Relaxed structures: I41/amd YSi2(001) on Fm-3m CaSe(100)

9 cells of YSi2(001) on 8 of CaSe(100), with [100] along [001]; the film is strained by −0.1% and −0.1% in the plane and +0.4% along its normal. The learned potential PET-MAD placed the film on the substrate, for up to three pairs of terminations. DFT then relaxed up to 6 Å on each side of the interface, with the rest of the substrate held and the rest of the film rigid, and the same atoms of each slab alone.

The interface (56 Ca, 56 Se, 72 Si and 36 Y atoms), relaxed in r2SCAN+rVV10:
220
Lattice="8.3727 8.3727 0 -8.3727 8.3727 0 0 0 48" pbc="T T F"
Se -2.093 2.092 7.213
Se 2.094 2.092 7.213
Se -6.279 6.279 7.213
Se -2.093 6.279 7.213
Se 2.093 6.279 7.213
Se 6.28 6.279 7.213
Se -2.093 10.465 7.213
Se 2.093 10.465 7.213
Ca 0.001 -0.001 7.325
Ca -4.186 4.185 7.325
Ca 0.001 4.185 7.325
Ca 4.187 4.185 7.325
Ca -4.186 8.372 7.325
Ca 0.001 8.372 7.325
Ca 4.187 8.372 7.325
Ca 0.001 12.558 7.325
Ca -2.093 2.093 10.179
Ca 2.094 2.093 10.179
Se -0.002 4.186 10.22
Se 4.185 4.186 10.22
Ca -6.279 6.279 10.179
Ca -2.093 6.279 10.179
Ca 2.094 6.279 10.179
Ca 6.28 6.279 10.179
Se -4.188 8.372 10.22
Se -0.002 8.372 10.22
Se 4.185 8.372 10.22
Se 8.371 8.372 10.22
Ca -2.093 10.466 10.179
Ca 2.094 10.466 10.179
Se -0.002 12.559 10.22
Se 4.185 12.559 10.22
Ca 0 0 13.158
Se -2.093 2.093 13.158
Se 2.093 2.093 13.158
Ca -4.186 4.186 13.158
Ca 0 4.186 13.158
Ca 4.186 4.186 13.158
Se -6.28 6.28 13.158
Se -2.093 6.279 13.158
Se 2.093 6.279 13.158
Se 6.279 6.279 13.158
Ca -4.186 8.373 13.158
Ca 0 8.373 13.158
Ca 4.186 8.373 13.158
Se -2.093 10.466 13.158
Se 2.093 10.466 13.158
Ca 0 12.559 13.158
Se 0 0 16.118
Ca -2.093 2.093 16.118
Ca 2.093 2.093 16.118
Se -4.186 4.186 16.118
Se 0 4.186 16.118
Se 4.186 4.186 16.118
Ca -6.28 6.279 16.118
Ca -2.093 6.279 16.118
Ca 2.093 6.279 16.118
Ca 6.279 6.279 16.118
Se -4.186 8.373 16.118
Se 0 8.373 16.118
Se 4.186 8.373 16.118
Ca -2.093 10.466 16.118
Ca 2.093 10.466 16.118
Se 0 12.559 16.118
Ca 0 0 19.078
Se -2.093 2.093 19.078
Se 2.093 2.093 19.078
Ca -4.186 4.186 19.078
Ca 0 4.186 19.078
Ca 4.186 4.186 19.078
Se -6.28 6.28 19.078
Se -2.093 6.279 19.078
Se 2.093 6.279 19.078
Se 6.279 6.279 19.078
Ca -4.186 8.373 19.078
Ca 0 8.373 19.078
Ca 4.186 8.373 19.078
Se -2.093 10.466 19.078
Se 2.093 10.466 19.078
Ca 0 12.559 19.078
Ca -2.093 2.093 22.025
Se 0.002 4.189 22.02
Se 4.184 4.189 22.021
Ca -6.28 6.28 22.034
Ca -2.099 6.279 22.032
Ca 2.093 6.279 21.991
Se 0.002 8.37 22.02
Se 4.184 8.37 22.019
Ca -6.28 10.462 22.033
Ca -2.094 10.466 22.028
Ca 2.093 10.471 22.03
Ca -2.089 14.653 22.032
Se -4.197 4.197 22.06
Se -8.362 8.362 22.062
Se -4.198 8.362 22.061
Se 0.01 12.57 22.06
Se -2.094 2.093 24.928
Se 2.092 6.28 24.924
Se -2.093 10.466 24.933
Ca -0.024 0.023 25.035
Se 2.092 2.118 24.991
Ca -0.009 4.178 24.955
Se -2.069 6.278 24.988
Se 6.254 6.28 24.988
Ca -4.168 8.393 25.029
Ca -0.007 8.379 24.953
Ca 4.195 8.381 24.952
Se 2.093 10.44 24.984
Ca -0.02 12.538 25.027
Ca 4.208 12.535 25.033
Ca -4.18 12.552 24.956
Se 2.093 14.65 25.068
Si -3.341 6.255 27.722
Si 2.095 6.266 27.722
Si -6.288 9.199 27.725
Si 2.105 11.701 27.723
Si -0.84 14.648 27.724
Si -0.754 3.413 27.888
Si -0.736 9.096 27.899
Si 4.946 9.113 27.889
Si -3.442 11.802 27.897
Y 2.096 14.639 27.944
Y 2.097 3.491 28.95
Y -0.679 6.266 28.956
Y 4.87 6.263 28.953
Y -3.492 9.049 28.985
Y 2.095 9.041 28.958
Y 7.702 9.031 29.023
Y -0.688 11.853 28.984
Y 4.862 11.871 29.019
Si -3.606 6.306 30.053
Si 2.096 6.266 30.085
Si -6.237 8.938 30.055
Si 2.055 11.969 30.054
Si -0.576 14.598 30.054
Si -0.679 3.491 30.152
Si -0.683 9.044 30.168
Si 4.871 9.041 30.152
Si -3.499 11.861 30.166
Si -2.121 7.612 31.328
Si -4.927 10.419 31.328
Si 0.749 10.483 31.329
Si -2.057 13.288 31.328
Si 0.724 4.889 31.356
Si 3.473 7.638 31.355
Si 6.284 10.451 31.352
Si 3.435 13.3 31.355
Si 0.762 15.972 31.354
Y 0.704 2.069 32.534
Y -2.097 4.87 32.535
Y 6.291 7.658 32.534
Y -2.09 10.45 32.528
Y 3.491 10.457 32.536
Y 3.497 4.863 32.559
Y -4.875 7.664 32.569
Y 0.697 7.664 32.559
Y 0.697 13.236 32.569
Si 0.699 4.867 33.656
Si -2.092 7.657 33.656
Si 3.49 7.657 33.656
Si -4.883 10.448 33.656
Si 0.699 10.448 33.656
Si 6.28 10.448 33.656
Si -2.092 13.239 33.656
Si 3.49 13.239 33.656
Si 0.699 16.03 33.656
Si -0.689 0.69 34.916
Si -3.479 3.48 34.916
Si 2.102 3.48 34.916
Si -6.27 6.271 34.916
Si -0.689 6.271 34.916
Si 4.893 6.271 34.916
Si -3.48 9.062 34.916
Si 2.102 9.062 34.916
Si -0.689 11.853 34.916
Y -0.69 3.479 36.033
Y -3.481 6.27 36.033
Y 2.101 6.27 36.033
Y -6.272 9.061 36.033
Y -0.69 9.061 36.033
Y 4.892 9.061 36.033
Y -3.481 11.852 36.033
Y 2.101 11.852 36.033
Y -0.69 14.643 36.033
Si 2.102 3.478 37.228
Si -0.689 6.269 37.228
Si 4.893 6.269 37.228
Si -3.48 9.06 37.228
Si 2.102 9.06 37.228
Si 7.684 9.06 37.228
Si -0.689 11.851 37.228
Si 4.893 11.851 37.228
Si 2.102 14.642 37.228
Si 0.702 2.087 38.481
Si -2.089 4.878 38.481
Si 3.493 4.878 38.481
Si -4.88 7.669 38.481
Si 0.702 7.669 38.481
Si 6.283 7.669 38.481
Si -2.089 10.46 38.481
Si 3.492 10.46 38.481
Si 0.702 13.251 38.481
Y 0.705 4.873 39.675
Y -2.086 7.664 39.675
Y 3.496 7.664 39.675
Y -4.876 10.455 39.675
Y 0.705 10.455 39.675
Y 6.287 10.455 39.675
Y -2.086 13.246 39.675
Y 3.496 13.246 39.675
Y 0.705 16.037 39.675
Si 0.703 2.079 40.77
Si -2.088 4.87 40.77
Si 3.494 4.87 40.77
Si -4.879 7.66 40.77
Si 0.703 7.66 40.77
Si 6.285 7.66 40.77
Si -2.088 10.451 40.77
Si 3.494 10.451 40.77
Si 0.703 13.242 40.77

The strained slab of I41/amd YSi2(001) alone (72 Si and 36 Y atoms), relaxed in r2SCAN+rVV10:
108
Lattice="8.3727 8.3727 0 -8.3727 8.3727 0 0 0 26.88" pbc="T T F"
Si -0.693 3.47 7.005
Si -3.483 6.261 7.005
Si 2.098 6.261 7.005
Si -6.274 9.052 7.005
Si -0.692 9.052 7.005
Si 4.889 9.052 7.005
Si -3.484 11.843 7.005
Si 2.098 11.842 7.005
Si -0.693 14.634 7.005
Y 2.098 3.471 8.116
Y -0.693 6.262 8.116
Y 4.889 6.262 8.116
Y -3.484 9.053 8.116
Y 2.098 9.053 8.116
Y 7.68 9.053 8.116
Y -0.693 11.844 8.116
Y 4.889 11.844 8.116
Y 2.098 14.635 8.116
Si -0.694 3.473 9.277
Si -3.485 6.264 9.277
Si 2.097 6.264 9.277
Si -6.275 9.055 9.277
Si -0.694 9.055 9.277
Si 4.888 9.055 9.277
Si -3.485 11.846 9.277
Si 2.097 11.846 9.277
Si -0.694 14.637 9.277
Si 0.705 4.865 10.505
Si -2.085 7.656 10.505
Si 3.497 7.656 10.505
Si -4.876 10.447 10.505
Si 0.705 10.447 10.505
Si 6.287 10.447 10.505
Si -2.085 13.238 10.505
Si 3.496 13.238 10.505
Si 0.706 16.029 10.505
Y 0.705 2.074 11.695
Y -2.086 4.865 11.695
Y 3.496 4.865 11.695
Y -4.877 7.656 11.695
Y 0.705 7.656 11.695
Y 6.287 7.656 11.695
Y -2.086 10.447 11.695
Y 3.496 10.447 11.695
Y 0.705 13.237 11.695
Si 0.702 4.863 12.805
Si -2.089 7.654 12.805
Si 3.493 7.654 12.805
Si -4.88 10.445 12.805
Si 0.702 10.445 12.805
Si 6.284 10.445 12.805
Si -2.089 13.236 12.805
Si 3.493 13.236 12.805
Si 0.702 16.027 12.805
Si -0.685 0.686 14.065
Si -3.476 3.477 14.065
Si 2.106 3.477 14.065
Si -6.267 6.268 14.065
Si -0.685 6.268 14.065
Si 4.897 6.268 14.065
Si -3.476 9.059 14.065
Si 2.106 9.059 14.065
Si -0.685 11.85 14.065
Y -0.686 3.476 15.182
Y -3.477 6.267 15.182
Y 2.104 6.267 15.182
Y -6.268 9.058 15.182
Y -0.686 9.058 15.182
Y 4.895 9.058 15.182
Y -3.477 11.849 15.182
Y 2.104 11.849 15.182
Y -0.686 14.64 15.182
Si -0.685 0.684 16.377
Si -3.476 3.474 16.377
Si 2.106 3.475 16.377
Si -6.267 6.265 16.377
Si -0.685 6.265 16.377
Si 4.897 6.265 16.377
Si -3.476 9.056 16.377
Si 2.106 9.056 16.377
Si -0.685 11.847 16.377
Si 0.705 2.084 17.63
Si -2.086 4.875 17.63
Si 3.496 4.875 17.63
Si -4.877 7.666 17.63
Si 0.705 7.666 17.63
Si 6.287 7.666 17.63
Si -2.086 10.457 17.63
Si 3.496 10.457 17.63
Si 0.705 13.248 17.63
Y 0.709 4.87 18.824
Y -2.082 7.661 18.824
Y 3.5 7.661 18.824
Y -4.873 10.452 18.824
Y 0.709 10.452 18.824
Y 6.291 10.452 18.824
Y -2.082 13.243 18.824
Y 3.5 13.243 18.824
Y 0.709 16.034 18.824
Si 0.706 2.075 19.919
Si -2.084 4.866 19.919
Si 3.497 4.866 19.919
Si -4.875 7.657 19.919
Si 0.706 7.657 19.919
Si 6.288 7.657 19.919
Si -2.085 10.448 19.919
Si 3.497 10.448 19.919
Si 0.706 13.239 19.919
